Relaxed structures: amorphous W65Si29Al6

A learned potential made each cell by melting and quenching, and DFT then relaxed it at 0 K.

A cell of the glass, with its volume free (6 Al, 29 Si and 65 W atoms), relaxed in r2SCAN:
100
Lattice="11.4877 0 0 0 11.4877 0 0 0 11.4877" pbc="T T T"
Al 6.789 5.689 0.132
W 4.295 6.592 0.261
W 10.208 11.06 0.299
W 5.339 0.742 0.404
W 0.473 3.884 0.401
W 5.203 3.733 0.531
W 7.507 10.113 0.727
W 7.976 1.558 0.966
Si 10.713 6.08 1.037
W 1.096 9.863 1.049
Si 2.879 0.212 1.069
W 4.388 9.645 1.112
W 1.72 6.594 1.34
Al 6.356 7.84 1.525
Si 10.457 1.76 1.724
W 2.936 2.562 1.708
Si 7.567 4.063 1.938
W 10.36 8.511 1.962
Si 3.562 5.004 2.145
W 8.469 6.42 2.444
W 10.013 4.057 2.48
W 5.817 2.419 2.632
Si 3.989 7.511 2.627
W 0.855 0.494 2.671
W 9.445 11.011 2.82
W 6.564 11.202 2.91
W 1.184 4.313 2.964
W 5.834 5.627 2.997
Si 2.455 10.035 3.168
Si 8.009 8.978 3.311
W 3.889 0.624 3.475
Si 0.612 7.147 3.504
W 8.416 2.071 3.626
Si 4.754 9.601 3.654
W 0.181 9.646 4.113
Si 1.929 2.251 4.158
W 4.014 3.591 4.17
W 2.769 6.122 4.351
Si 9.884 7.28 4.428
Si 10.542 3.047 4.636
Si 6.502 3.775 4.794
W 8.727 4.856 4.809
Si 8.124 11.391 4.982
W 5.984 1.239 5.074
W 7.417 7.149 5.108
Al 10.544 0.565 5.165
W 11.36 5.304 5.245
W 4.79 7.536 5.155
W 1.823 0.137 5.375
W 6.486 9.595 5.532
W 2.74 9.121 5.671
W 9.47 9.398 5.724
Si 2.173 4.29 5.856
W 0.474 7.789 6.1
Si 4.445 11.11 6.127
W 8.276 2.207 6.294
W 3.489 2.001 6.414
W 0.563 2.469 6.477
W 4.651 4.531 6.568
W 0.221 10.431 6.976
W 7.252 4.61 7.127
W 9.358 6.604 7.07
W 3.055 6.53 7.218
Al 9.973 4.047 7.302
W 7.156 0.004 7.518
Si 5.927 2.464 7.467
W 5.999 6.842 7.546
Si 0.598 5.495 7.662
Si 2.69 10.691 7.727
W 7.801 8.721 7.839
W 4.839 9.24 7.834
Si 9.434 10.582 8.08
W 10.111 1.409 8.177
Si 10.621 8.356 8.331
Al 2.686 3.81 8.366
W 1.633 1.221 8.525
W 1.822 8.537 8.517
W 4.749 0.582 8.639
W 8.179 3.073 9.193
Si 7.895 5.95 9.233
W 0.197 3.347 9.353
Si 4.068 7.392 9.351
W 4.795 4.964 9.511
W 10.476 5.867 9.599
W 0.322 10.406 9.662
W 1.818 6.095 9.816
Si 5.83 2.425 9.976
W 7.7 0.49 10.091
W 6.368 7.881 10.215
W 8.981 9.4 10.179
Si 5.711 10.256 10.171
W 2.98 10.742 10.275
W 3.239 2.141 10.546
Si 9.932 1.991 10.729
W 11.382 8.005 10.831
Si 2.53 8.33 11.112
W 0.865 1.197 11.298
W 9.093 4.41 11.257
Si 2.853 4.507 11.336
Al 8.757 7.283 11.482

A cell of the glass, with its volume free (6 Al, 29 Si and 65 W atoms), relaxed in r2SCAN:
100
Lattice="11.504 0 0 0 11.504 0 0 0 11.504" pbc="T T T"
W 2.008 0.557 0.012
Si 0.132 5.795 0.324
Al 6.453 5.894 0.346
Si 7.057 11.108 0.251
W 9.174 6.153 0.469
W 8.018 3.375 0.588
Si 3.224 9.726 0.68
Si 11.09 11.244 0.891
W 3.908 5.71 1.297
W 1.768 7.553 1.289
W 9.121 1.132 1.538
W 3.474 2.71 1.535
W 10.531 3.663 1.575
W 10.527 8.641 1.565
W 5.648 9.457 1.582
W 6.207 1.298 1.881
W 0.779 1.62 2.142
Al 1.543 4.584 2.058
W 8.395 10.03 2.131
W 1.406 10.275 2.208
Al 3.584 0.282 2.322
W 5.905 4.172 2.381
W 7.784 7.37 2.549
Si 8.436 4.971 2.577
W 10.777 6.189 2.828
W 5.257 7.168 2.955
W 7.974 2.812 3.542
Si 2.848 7.063 3.534
W 10.653 10.983 3.524
W 3.578 9.509 3.645
Si 10.343 2.067 3.693
Si 7.838 0.239 3.769
W 0.639 8.369 3.802
Si 2.444 2.344 3.904
W 3.639 4.66 3.897
Si 5.216 11.422 4.144
W 9.415 8.384 4.248
W 5.013 2.373 4.319
W 0.331 4.043 4.342
W 6.51 9.412 4.283
Si 1.625 10.627 4.785
W 6.257 4.855 4.891
W 9.053 5.571 4.965
Si 7.116 7.22 5.171
Si 1.975 5.724 5.293
W 0.615 1.301 5.415
W 9.178 0.9 5.703
W 4.509 7.299 5.654
Si 7.112 2.449 5.768
W 11.312 6.803 5.783
Si 8.373 10.036 5.819
W 3.441 0.763 5.861
W 10.912 9.872 5.926
W 9.965 3.339 6.065
W 2.035 8.383 6.115
W 2.766 3.291 6.262
Al 4.307 9.861 6.344
W 6.386 0.096 6.648
Si 0.603 4.258 6.931
Si 4.37 5.07 6.888
W 9.075 7.664 6.964
W 6.567 8.866 7.187
Si 11.011 0.39 7.432
W 6.57 6.025 7.403
Si 8.856 4.949 7.507
W 1.85 10.703 7.497
W 5.455 2.882 7.565
W 2.273 6.144 7.675
W 8.196 2.354 7.977
W 8.725 11.195 8.141
Si 4.479 0.483 8.205
W 1.6 1.726 8.183
W 4.251 7.928 8.447
W 10.867 9.232 8.536
Al 11.342 6.469 8.593
Al 10.781 2.827 8.694
Si 1.774 8.467 8.84
Si 2.142 4.098 8.961
Si 8.312 8.944 9.11
W 8.877 6.539 9.392
W 4.658 5.253 9.508
W 7.386 4.311 9.638
Si 6.405 7.259 9.582
W 6.05 10.122 9.581
W 3.307 10.367 9.715
W 11.412 0.377 9.819
W 3.654 2.263 9.759
W 6.624 1.315 9.856
Si 9.11 1.617 10.342
W 2.141 6.468 10.406
Si 9.978 4.272 10.548
Si 10.215 8.117 10.716
W 9.298 10.537 10.825
W 0.854 3.105 11.047
W 0.845 9.464 10.971
Si 3.016 4.225 11.154
W 4.592 7.849 11.262
Si 4.653 0.598 11.44
W 5.445 3.303 11.396
W 7.61 8.433 11.493

A cell of the glass, with its volume free (6 Al, 29 Si and 65 W atoms), relaxed in r2SCAN:
100
Lattice="11.4473 0 0 0 11.4473 0 0 0 11.4473" pbc="T T T"
Si 2.592 6.82 0.09
W 2.299 2.825 0.163
W 8.889 8.955 0.181
Si 3.982 9.787 0.201
Si 4.783 3.505 0.291
W 6.969 10.971 0.327
W 9.825 5.422 0.596
W 11.422 10.342 0.717
W 6.799 2.162 0.751
Si 9.289 2.871 0.83
Si 7.361 4.536 0.771
W 5.033 6.071 0.804
Si 0.414 1.406 1.046
W 5.901 8.596 1.072
Al 1.824 8.779 1.515
W 2.553 11.442 1.651
W 0.103 3.809 1.914
W 0.788 6.31 2.04
Si 9.204 10.778 1.953
Al 4.304 2.012 2.093
Si 2.853 4.308 2.076
W 7.897 6.567 2.119
Si 5.239 11.055 2.14
W 10.512 8.307 2.451
W 5.679 4.354 2.63
Si 7.784 9.06 2.645
W 3.423 6.754 2.703
W 10.228 1.378 2.924
W 8.484 3.511 3.088
W 7.282 0.947 3.234
W 1.71 2.01 3.213
Si 10.016 5.542 3.241
W 3.647 9.459 3.35
W 0.478 10.482 3.438
Al 5.777 7.349 3.49
Si 1.501 7.975 3.815
Si 3.979 3.273 4.248
W 4.784 0.868 4.403
W 1.907 4.778 4.36
Si 7.153 5.357 4.368
W 8.958 10.541 4.387
W 8.682 7.536 4.473
Si 2.447 0.012 4.63
W 11.055 3.483 4.73
W 6.338 9.685 4.714
W 6.585 2.868 5.05
W 11.322 6.537 5.045
Si 0.092 1.02 5.134
W 4.701 5.483 5.221
Al 9.053 1.796 5.31
Si 10.658 8.944 5.28
Al 4.237 8.237 5.554
W 1.656 9.387 5.809
W 2.353 2.221 5.949
W 8.881 4.572 5.993
W 6.638 7.173 6.018
W 7.082 0.115 6.229
W 2.31 6.587 6.243
W 4.01 10.945 6.593
Si 5.111 1.955 6.897
W 8.499 9.059 6.907
W 10.424 10.954 6.858
W 0.443 4.824 7.038
Si 9.681 6.779 6.961
W 6.311 4.479 7.253
Al 3.379 4.289 7.354
W 0.388 2 7.53
Si 4.7 6.63 7.616
W 7.787 2.218 7.659
W 5.809 9.169 7.706
W 0.146 8.17 7.809
W 3.059 8.56 7.935
W 1.437 10.927 7.917
Si 9.895 3.519 8.119
W 7.53 6.592 8.355
W 3.212 1.804 8.629
W 5.809 0.265 8.777
Si 10.041 1.069 8.881
W 1.804 6.363 9.001
W 8.236 10.711 8.976
Si 1.479 3.604 9.108
W 10.298 5.723 9.298
Si 9.333 8.079 9.27
Si 3.583 10.732 9.254
W 5.554 2.875 9.356
W 10.788 10.072 9.605
Si 5.888 5.316 9.742
W 8.134 4.017 9.868
Si 7.64 1.457 10.041
W 4.504 7.578 9.995
W 3.474 4.733 10.119
Si 6.628 9.03 10.109
W 1.272 0.66 10.238
W 1.901 9.16 10.292
W 10.935 2.965 10.476
W 7.624 6.758 10.907
Si 0.847 5.046 11.078
W 11.375 7.589 11.075
W 4.309 0.81 11.172
W 9.648 0.591 11.32

A cell of the glass, with its volume free (6 Al, 29 Si and 65 W atoms), relaxed in r2SCAN:
100
Lattice="11.4931 0 0 0 11.4931 0 0 0 11.4931" pbc="T T T"
Si 1.687 4.538 0.053
W 2.47 10.382 0.132
W 10.723 3.721 0.183
Si 0.054 9.811 0.296
Al 5.427 2.99 0.442
W 8.108 3.312 0.622
W 5.141 10.21 0.562
W 9.408 10.946 0.61
W 7.054 0.771 0.755
W 8.597 6.274 1.021
Si 4.471 5.264 1.076
W 3.846 7.908 1.22
Si 6.144 6.987 1.462
W 4.173 1.09 1.59
W 7.5 9.291 1.569
W 11.295 5.921 1.815
W 9.736 1.682 2.001
W 0.973 2.946 1.95
W 10.165 8.549 2.031
W 2.369 5.848 2.24
W 6.592 4.579 2.307
W 1.303 8.696 2.26
W 0.267 11.225 2.588
W 3.867 3.46 2.804
W 9.53 4.087 2.908
W 3.293 10.396 2.919
Al 5.894 11.158 2.979
W 6.926 2.094 3.135
Si 7.507 6.639 3.349
W 8.629 11.121 3.298
Si 2.236 1.289 3.355
W 5.741 8.639 3.477
Si 3.326 7.875 3.67
W 5.05 6.102 3.799
Si 0.738 6.89 3.943
Si 1.717 4.081 4.126
Si 8.39 8.772 4.115
W 9.761 6.57 4.156
W 10.952 9.151 4.502
W 4.494 1.318 4.577
W 0.082 2.337 4.587
Si 5.486 3.641 4.571
Si 10.598 0.072 4.906
Al 8.883 2.076 4.933
W 7.676 4.659 5.091
Si 6.822 0.301 5.314
Si 10.2 4.433 5.328
W 2.664 5.962 5.355
W 1.95 8.753 5.407
W 4.278 10.417 5.377
W 1.607 11.416 5.365
W 7.197 7.235 5.84
W 8.83 10.293 6.123
W 3.387 3.242 6.164
Si 6.369 9.528 6.19
Al 4.415 7.861 6.296
W 5.181 5.278 6.387
W 0.203 6.731 6.395
Si 9.555 7.898 6.454
W 6.376 2.482 6.636
W 0.686 4.008 6.772
Si 1.518 1.757 7.091
W 0.018 9.684 7.115
W 10.705 0.989 7.243
W 3.779 0.941 7.369
W 9.086 3.127 7.374
Si 2.58 10.106 7.414
Si 10.119 5.392 7.71
Si 2.952 5.262 7.833
Al 8.219 0.692 7.865
W 7.289 4.976 7.946
W 2.202 7.624 8.14
Al 8.158 8.923 8.34
Si 5.9 0.605 8.41
W 5.425 6.804 8.63
Si 5.568 9.368 8.716
W 4.871 3.803 8.751
W 10.746 7.728 8.865
Si 11.242 2.817 9.102
W 2.394 3.15 9.229
W 0.686 5.293 9.247
W 1.448 0.419 9.27
W 10.183 10.702 9.255
Si 3.75 10.652 9.404
Si 1.055 9.447 9.491
W 6.994 2.551 9.61
Si 8.03 6.717 9.645
W 9.12 4.517 9.827
W 7.302 10.812 10.096
Si 3.7 8.402 10.228
W 9.292 1.586 10.31
W 4.46 1.205 10.355
W 3.464 5.859 10.357
W 6.395 5.134 10.815
W 6.379 8.128 10.81
W 9.19 8.625 10.854
Si 10.581 6.368 10.993
W 1.318 7.561 11.213
W 0.041 0.925 11.466
Si 2.339 1.897 11.471

A cell of the glass, with its volume free (6 Al, 29 Si and 65 W atoms), relaxed in r2SCAN:
100
Lattice="11.4712 0 0 0 11.4712 0 0 0 11.4712" pbc="T T T"
W 4.809 1.105 0.131
W 6.677 8.14 0.13
W 10.49 10.826 0.089
Si 0.097 1.752 0.517
W 10.849 6.135 0.473
W 8.031 5.581 0.606
Si 8.886 1.157 0.904
W 5.225 6.068 0.902
W 0.934 8.761 0.885
Si 5.697 10.231 1.022
W 9.804 3.51 1.12
Si 3.214 4.267 1.111
W 9.381 8.006 1.246
W 2.479 1.941 1.338
W 2.163 6.471 1.579
W 8.252 10.255 1.735
W 6.735 0.939 2.147
W 1.052 11.362 2.07
W 6.879 4.11 2.364
Si 0.26 4.804 2.363
W 4.303 8.226 2.446
W 3.861 11.14 2.372
Si 10.781 9.673 2.545
Al 4.749 2.449 2.623
Al 6.978 7.069 2.746
W 10.023 0.598 2.948
W 9.306 5.777 3.103
W 4.376 5.255 3.223
W 0.416 2.48 3.319
Si 2.636 3.487 3.345
W 0.024 7.289 3.265
Si 8.938 3.085 3.382
W 2.035 9.267 3.534
W 6.376 9.695 3.488
Si 2.504 6.678 4.094
Si 5.454 0.51 4.224
W 9.08 8.915 4.162
W 2.794 1.03 4.302
Si 0.494 0.064 4.536
Al 8.033 0.128 4.484
Si 10.974 4.594 4.707
W 6.812 2.537 4.772
Si 6.265 5.208 4.795
W 5.018 7.491 4.876
W 4.213 10.041 5.024
Si 0.021 8.902 5.189
W 10.086 2.131 5.342
Si 4.249 3.011 5.292
W 7.541 7.285 5.48
W 1.659 3.607 5.625
Al 8.552 4.392 5.655
W 10.067 6.666 5.827
Si 2.822 8.113 6.085
W 10.117 10.857 6.077
W 3.741 5.393 6.158
W 1.085 6.2 6.193
W 7.001 9.943 6.218
W 1.977 10.492 6.435
W 4.903 0.917 6.634
W 0.981 1.405 6.714
W 7.741 1.275 6.948
W 6.184 3.86 7.004
Si 9.138 8.641 7.045
W 10.72 4.047 7.237
Al 5.677 6.617 7.375
Si 3.114 2.662 7.531
W 0.231 8.671 7.624
W 4.584 9.394 7.625
Si 10.155 1.402 7.734
W 8.341 5.89 7.82
Si 10.977 6.386 8.385
W 2.811 7.109 8.371
Si 6.403 11.13 8.406
Si 4.379 4.532 8.533
Si 8.097 3.32 8.642
W 1.581 4.689 8.56
W 9.048 10.627 8.635
W 3.163 0.474 8.73
W 7.206 8.408 8.689
W 0.278 11.09 8.802
W 5.73 2.223 9.141
Si 2.288 9.499 9.059
W 0.722 2.326 9.192
Si 5.048 7.532 9.687
W 6.639 5.397 9.822
W 10.007 4.432 9.904
W 9.797 1.593 10.129
W 3.223 2.791 10.129
Si 8.946 6.871 10.143
W 4.766 10.249 10.121
W 10.944 8.504 10.192
W 3.512 5.58 10.51
Si 1.327 6.786 10.536
Si 8.637 9.281 10.664
W 7.327 11.447 10.729
W 7.534 2.814 11.13
Al 2.177 11.101 11.14
W 1.055 4.18 11.269
Si 5.319 3.735 11.374
W 3.429 8.341 11.408

A cell of the glass, with its volume free (6 Al, 29 Si and 65 W atoms), relaxed in r2SCAN:
100
Lattice="11.5218 0 0 0 11.5218 0 0 0 11.5218" pbc="T T T"
W 5.644 6.76 0.145
W 7.946 8.638 0.22
W 3.662 0.47 0.287
W 6.632 1.803 0.461
Si 9.101 2.299 0.547
Si 8.122 5.849 0.482
Si 2.664 9.643 0.538
W 0.489 8.187 0.561
W 1.389 1.942 1.045
W 5.247 9.316 1.014
W 4 2.906 1.243
W 6.31 4.272 1.183
W 10.284 4.373 1.31
W 2.938 7.264 1.263
Si 10.089 9.58 1.263
W 1.463 4.943 1.681
W 10.729 0.548 1.854
W 9.944 6.901 1.963
W 5.583 0.233 2.242
W 6.924 7.055 2.439
Si 0.86 10.092 2.395
Al 8.217 11.146 2.456
W 8.039 2.511 2.733
W 4.417 5.335 2.672
Si 3.292 1.123 2.938
Si 11.506 2.853 2.978
Si 0.813 7.565 2.953
Si 4.537 7.856 3.04
W 3.342 10.143 3.005
Si 8.664 8.645 3.296
Si 6.879 4.819 3.534
W 5.383 2.575 3.58
W 2.457 3.48 3.564
W 6.289 9.5 3.673
W 1.115 0.615 3.961
W 9.665 4.391 4.005
Al 10.406 10.312 4.239
Si 0.602 5.168 4.253
W 2.744 6.485 4.308
W 9.738 1.322 4.352
W 7.256 0.648 4.809
Al 10.436 7.347 4.751
W 1.147 9.192 4.888
Al 5.822 6.991 4.998
W 4.593 11.467 4.988
W 4.686 4.514 5.301
W 3.699 8.821 5.347
W 0.273 2.777 5.489
W 7.625 3.545 5.461
W 3.137 2.068 5.701
Si 8.42 5.966 5.665
W 8.186 8.427 5.858
Si 5.632 2.131 6.073
Si 6.372 10.082 6.165
W 2.105 4.541 6.287
W 10.664 4.936 6.347
Si 8.896 11.044 6.357
W 11.495 0.268 6.458
Al 2.445 11.011 6.484
W 0.954 7.03 6.618
W 9.136 2.051 6.918
W 10.608 9.28 6.896
W 3.934 6.64 7.051
W 6.505 5.632 7.304
Si 4.264 0.901 7.618
Si 6.227 8.017 7.565
Si 2.547 8.704 7.716
W 6.932 0.458 7.827
W 9.593 7.093 7.766
Si 6.808 3.076 7.913
Al 1.933 2.261 7.979
W 4.333 3.749 8.084
W 4.685 9.988 8.091
W 8.792 4.593 8.266
W 11.037 2.883 8.408
W 7.869 9.615 8.593
Si 0.683 10.467 8.609
W 9.935 0.081 8.74
Si 11.375 5.474 8.709
W 2.391 5.269 8.798
W 0.68 7.903 9.09
Si 4.971 6.091 9.287
W 5.217 1.66 9.744
W 8.217 2.003 9.688
W 7.645 6.933 9.671
Si 2.966 10.546 9.838
Si 5.81 8.731 10.042
W 10.051 9.111 9.966
W 6.545 4.292 10.118
W 3.349 7.895 10.108
Si 2.952 2.616 10.394
Si 9.764 3.937 10.447
Si 11.143 1.488 10.614
W 0.786 3.832 10.658
W 10.213 6.45 10.723
W 6.431 11 10.781
Si 1.447 6.239 10.937
W 0.532 10.734 11.11
W 3.719 4.964 11.195
W 9.026 11.357 11.289
